Relaxed point defects in HgBe2Te3 (Imm2)

Each is one defect in a periodic cell, named by the atoms that it adds and removes. Nearby atoms may have rearranged, and its site needn't be the most stable one. Unless it was free, the lattice is the bulk crystal's, which may come from another functional.

One interstitial H atom (Be16HHg8Te24, charge +1), loosely relaxed in r2SCAN+rVV10:
49
Lattice="8.2725 0 -5.9915 -8.2725 0 -5.9915 0 12.4997 0" pbc="T T T"
Hg 0.011 0.002 -11.916
Be 0.02 4.103 -11.846
Be 0.021 8.401 -11.846
Te -2.049 0.003 -10.003
Te 2.058 0.003 -10.007
Hg -2.488 6.251 -9.342
Hg 2.136 6.252 -9.085
Be -2.06 2.112 -8.784
Be 2.068 2.121 -8.815
Be -2.063 10.392 -8.785
Be 2.064 10.383 -8.816
Te -4.119 2.306 -7.459
Te 0.012 2.332 -7.459
Te 4.133 2.302 -7.489
Te -4.12 10.199 -7.459
Te 0.008 10.171 -7.459
Te 4.129 10.201 -7.491
H -1.565 6.253 -7.169
Te -4.106 6.253 -7.018
Te 4.052 6.252 -7.004
Te 0.131 6.251 -6.893
Hg -4.118 0.003 -5.874
Hg 0.015 0.002 -5.905
Hg 4.143 0.001 -5.903
Be 4.114 4.074 -5.857
Be 4.114 8.43 -5.858
Be -4.101 4.091 -5.835
Be -4.1 8.413 -5.835
Be 0.037 4.055 -5.747
Be 0.039 8.447 -5.747
Te 6.209 3.834 -4.521
Te -6.196 3.883 -4.506
Te -2.058 3.929 -4.456
Te -6.196 8.62 -4.506
Te -2.057 8.575 -4.455
Te 6.209 8.668 -4.521
Te 2.101 3.899 -4.438
Te 2.103 8.604 -4.437
Te -2.046 0.002 -4.006
Te 2.082 0.002 -4.006
Hg -2.108 6.251 -2.893
Hg 2.022 6.253 -2.924
Be -2.061 2.127 -2.826
Be 2.088 2.111 -2.803
Be -2.064 10.377 -2.826
Be 2.087 10.393 -2.803
Te 0.008 2.316 -1.488
Te 0.007 10.186 -1.49
Te -0.019 6.252 -1.013

One interstitial H atom (Be16HHg8Te24, charge -1), loosely relaxed in r2SCAN+rVV10:
49
Lattice="8.2725 0 -5.9915 -8.2725 0 -5.9915 0 12.4997 0" pbc="T T T"
Be 0.014 4.119 -11.825
Be 0.036 8.44 -11.819
Te -2.046 3.93 -10.484
Te 2.082 3.95 -10.469
Te -2.05 8.598 -10.441
Te 2.036 0.073 -10.051
Te -2.021 0.001 -9.975
Be 2.956 10.457 -9.346
Hg -2.009 6.261 -8.944
Hg 2.073 6.263 -8.873
Be -2.03 2.149 -8.838
Be 2.071 2.157 -8.823
Be -2.082 10.359 -8.738
Te -4.137 2.406 -7.561
Te 0.007 2.324 -7.453
Te 4.136 2.347 -7.469
Te 0.004 10.118 -7.533
Te -4.137 10.211 -7.423
Te 4.136 10.241 -7.266
Te -4.134 6.215 -7.113
Te -0.001 6.265 -6.985
Te 4.139 6.259 -6.971
Hg -4.145 0.165 -5.956
Hg 0.016 12.38 -6.01
Be -4.138 4.136 -5.857
Be -4.133 8.298 -5.905
Hg 4.132 0.132 -5.777
Be -0.018 4.121 -5.835
Be 4.135 4.125 -5.814
Be -0.034 8.444 -5.829
Be 4.138 8.361 -5.756
Te 2.042 3.928 -4.493
Te -2.086 3.951 -4.477
Te -6.163 8.508 -4.512
Te -2.108 8.51 -4.51
Te 2.052 8.602 -4.452
Te -2.049 0.075 -4.061
H -4.141 10.508 -4.149
Te 2.016 0.001 -3.984
Be -2.967 10.456 -3.358
Hg 2.015 6.262 -2.955
Hg -2.065 6.266 -2.883
Be 2.03 2.148 -2.846
Be -2.073 2.158 -2.832
Be 2.081 10.359 -2.746
Te -0.009 2.324 -1.462
Te -0.006 10.109 -1.544
Te 0.004 6.262 -0.994
Hg -0.027 12.377 -0.023

One interstitial H atom (Be32HHg16Te48, atomic moments summing to 0.6 μB), relaxed in r2SCAN+rVV10:
97
Lattice="8.2725 0 -11.983 8.2725 0 11.983 8.2725 -12.4997 0" pbc="T T T"
Hg 16.546 -12.492 -11.899
Te 14.476 -8.643 -10.554
Te 10.345 -3.933 -10.49
Hg 10.454 -6.25 -8.889
Be 14.476 -10.381 -8.837
Be 10.336 -2.135 -8.845
Te 12.405 -10.187 -7.496
Te 16.543 -10.186 -7.493
Te 8.271 -2.323 -7.494
Te 12.404 -2.313 -7.496
Te 12.566 -6.25 -6.931
H 14.355 -6.25 -6.359
Hg 20.687 -12.491 -5.934
Hg 4.142 -0.009 -5.933
Hg 8.27 -0.007 -5.931
Be 12.393 -8.428 -5.806
Be 16.545 -8.404 -5.826
Be 8.273 -4.118 -5.839
Be 12.392 -4.072 -5.806
Te 10.331 -8.567 -4.48
Te 14.475 -8.585 -4.47
Te 18.615 -8.559 -4.491
Te 6.203 -3.948 -4.499
Te 10.331 -3.934 -4.479
Te 14.474 -3.914 -4.47
Te 6.206 -0.003 -4.019
Te 10.343 0.001 -4.028
Be 18.608 -10.373 -2.854
Hg 6.207 -6.25 -2.916
Hg 10.34 -6.25 -2.911
Hg 14.484 -6.25 -2.923
Hg 18.618 -6.25 -2.911
Be 6.201 -2.136 -2.86
Be 10.348 -10.38 -2.847
Be 14.477 -10.383 -2.83
Be 10.347 -2.12 -2.847
Be 14.477 -2.117 -2.83
Te 8.277 -10.199 -1.517
Te 12.409 -10.197 -1.486
Te 16.548 -10.195 -1.493
Te 20.676 -10.2 -1.514
Te 4.13 -2.299 -1.514
Te 8.276 -2.3 -1.517
Te 12.409 -2.303 -1.485
Te 16.547 -2.304 -1.493
Te 12.416 -6.25 -1.015
Te 8.269 -6.25 -1.013
Te 16.546 -6.25 -1.011
Hg 20.68 -12.491 0.089
Be 8.289 -8.401 0.124
Be 20.664 -8.401 0.124
Be 4.118 -4.099 0.124
Be 8.289 -4.099 0.124
Hg 4.135 -0.008 0.09
Hg 8.273 -0.007 0.084
Be 12.408 -8.381 0.155
Be 16.55 -8.384 0.153
Be 12.408 -4.119 0.155
Be 16.55 -4.115 0.153
Te 6.203 -3.857 1.429
Te 10.338 -8.555 1.498
Te 18.618 -8.566 1.493
Te 14.481 -8.545 1.501
Te 14.481 -3.954 1.501
Te 10.338 -3.945 1.498
Te 10.338 -12.495 1.99
Te 14.478 -12.485 1.989
Te 10.338 -0.004 1.99
Te 14.478 -0.015 1.989
Hg 6.232 -6.25 2.813
Be 10.339 -10.358 3.14
Be 18.609 -10.365 3.138
Be 14.477 -10.349 3.142
Hg 10.263 -6.25 3.105
Hg 14.506 -6.25 3.11
Be 14.477 -2.151 3.142
Be 6.203 -2.119 3.146
Be 10.338 -2.141 3.14
Te 12.408 -10.177 4.485
Te 16.544 -10.176 4.489
Te 8.27 -2.313 4.49
Te 12.408 -2.323 4.485
Te 8.166 -6.25 5.005
Te 12.388 -6.25 4.969
Te 16.607 -6.25 4.983
Hg 16.542 -12.492 6.052
Be 12.406 -8.379 6.138
Be 16.545 -8.381 6.144
Be 12.406 -4.121 6.138
Be 8.272 -4.096 6.157
Te 14.476 -8.552 7.483
Te 10.342 -3.941 7.492
Te 14.478 -12.497 7.964
Te 10.343 -0.001 7.955
Be 14.475 -10.364 9.123
Be 10.335 -2.127 9.129
Te 12.413 -6.25 10.969
